Relaxed structures: Ge/Hg0.375Mg0.625S on Ge(110)

Each layer is strained to the substrate's lattice, and an alloy is one quasirandom cell.

Bulk Hg0.375Mg0.625S, strained in its (110) plane (6 Hg, 10 Mg and 16 S atoms), relaxed in r2SCAN+rVV10:
32
Lattice="7.9903 0 0 0 11.3 0 0 0 8.2606" pbc="T T T"
Mg 3.996 0.023 1.032
S 5.987 4.118 1.033
S 2.01 4.204 1.033
Hg 7.97 5.724 1.032
Hg 4.023 5.775 1.033
S 2.077 9.828 1.033
S 5.868 9.774 1.033
Hg 7.947 11.257 1.033
S 4.113 1.289 3.108
Hg 2.042 2.764 3.121
Mg 5.992 2.846 3.102
S 7.98 7.201 3.097
Mg 2.011 8.544 3.111
Mg 5.953 8.524 3.114
S 7.915 1.36 3.17
S 3.983 7.112 3.194
S 5.912 4.161 5.163
S 2.052 4.28 5.163
Mg 4.02 5.679 5.163
Hg 7.94 5.709 5.163
S 2.011 9.895 5.163
S 6.002 9.853 5.163
Mg 4.024 11.271 5.163
Mg 7.989 11.266 5.163
S 3.983 7.112 7.131
S 4.114 1.29 7.218
S 7.916 1.36 7.156
Hg 2.043 2.764 7.205
Mg 5.993 2.846 7.224
S 7.98 7.201 7.229
Mg 2.011 8.544 7.215
Mg 5.953 8.524 7.212

A superlattice of the two layers (64 Ge, 12 Hg, 20 Mg and 32 S atoms), relaxed in r2SCAN:
128
Lattice="7.9903 0 0 0 11.3 0 0 0 32.5018" pbc="T T T"
Ge 6.004 4.312 0.859
Ge 2.005 9.994 0.876
Ge 5.994 9.977 0.902
Ge 4.007 0.085 1.043
Ge 7.988 0.082 1.034
Ge 1.999 4.508 1.128
Ge 4.067 5.79 1.073
Ge 7.928 5.802 1.092
Ge 4.014 1.676 2.934
Ge 7.981 1.671 2.927
Ge 5.999 3.108 2.985
Ge 4.01 7.359 2.971
Ge 7.985 7.359 2.992
Ge 2.002 8.76 2.976
Ge 5.998 8.776 3.015
Ge 2.001 3.061 3.069
Ge 0.005 0.259 4.943
Ge 3.996 0.263 4.95
Ge 2 4.49 5.04
Ge 5.996 4.489 5.001
Ge 0.003 5.902 4.968
Ge 3.998 5.901 4.952
Ge 2.002 10.143 4.992
Ge 5.994 10.156 5.017
Ge 0.003 1.671 6.949
Ge 3.995 1.668 6.963
Ge 2 3.081 7.029
Ge 5.993 3.081 7.003
Ge 0.001 7.327 6.96
Ge 3.996 7.322 6.951
Ge 2 8.738 6.997
Ge 5.992 8.736 7.006
Ge 7.988 0.259 8.944
Ge 3.995 5.908 8.946
Ge 3.995 0.26 8.967
Ge 1.995 4.502 9.018
Ge 5.993 4.496 9.007
Ge 7.988 5.911 8.951
Ge 1.996 10.147 9.006
Ge 5.992 10.146 9.009
Ge 7.987 1.676 10.932
Ge 3.994 7.328 10.93
Ge 7.986 7.317 10.944
Ge 3.992 1.679 10.96
Ge 1.993 3.087 11.018
Ge 5.99 3.089 11.023
Ge 1.993 8.733 11.016
Ge 5.992 8.735 11.017
Ge 7.988 0.265 12.914
Ge 3.99 5.909 12.903
Ge 7.986 5.902 12.925
Ge 3.99 0.319 12.979
Ge 2.001 4.502 13.031
Ge 5.98 4.501 13.049
Ge 2.011 10.185 13.011
Ge 5.972 10.193 13.003
Ge 0 1.678 14.878
Ge 3.993 7.277 14.898
Ge 7.983 7.307 14.896
Ge 5.977 8.671 14.938
Ge 2.06 2.97 14.964
Ge 5.924 2.96 14.989
Ge 2.003 8.669 14.961
Ge 3.985 1.481 15.12
Hg 7.971 0.156 16.839
Hg 7.953 5.726 16.805
Hg 4.029 5.779 16.881
S 1.999 4.044 17
S 5.962 9.642 17.043
S 5.991 3.965 17.08
S 2.008 9.653 17.069
Mg 3.99 11.094 17.119
Hg 1.997 2.487 19.038
Mg 5.992 2.553 19.116
S 7.987 6.911 19.127
Mg 2.011 8.224 19.141
Mg 5.983 8.232 19.119
S 4.094 1.036 19.186
S 7.9 1.084 19.267
S 4.003 6.86 19.25
S 2.051 4.023 21.1
S 5.897 3.89 21.161
Mg 4.018 5.415 21.182
Hg 7.923 5.435 21.178
S 2.015 9.62 21.162
S 5.994 9.589 21.154
Mg 4.017 10.998 21.213
Mg 7.989 10.966 21.214
Hg 2.036 2.522 23.125
S 4.097 1.023 23.249
S 7.922 1.089 23.182
Mg 5.987 2.551 23.195
S 3.995 6.839 23.154
S 7.984 6.932 23.245
Mg 5.964 8.249 23.186
Mg 2.021 8.253 23.191
S 2.008 3.947 25.246
S 5.986 3.837 25.263
Hg 4.03 5.502 25.318
Hg 7.958 5.454 25.311
S 2.07 9.547 25.263
S 5.876 9.505 25.265
Mg 3.99 11.023 25.296
Hg 7.949 11 25.32
Hg 2.046 2.496 27.309
Mg 5.982 2.535 27.302
Mg 2.017 8.256 27.316
Mg 5.964 8.271 27.339
S 4.102 0.999 27.366
S 7.976 6.942 27.382
S 7.918 1.088 27.465
S 3.999 6.863 27.478
S 5.901 3.902 29.317
S 2.008 9.625 29.341
S 2.073 3.984 29.361
Mg 4.005 5.396 29.412
Hg 7.978 5.37 29.397
S 5.995 9.622 29.366
Mg 3.999 11.018 29.437
Mg 0.009 11.001 29.457
S 4.024 1.162 31.449
S 7.981 1.173 31.446
Mg 6 2.605 31.369
S 3.997 6.855 31.449
Mg 2.018 8.321 31.386
Mg 5.976 8.321 31.401
S 0 6.925 31.529
Hg 2.011 2.904 31.741
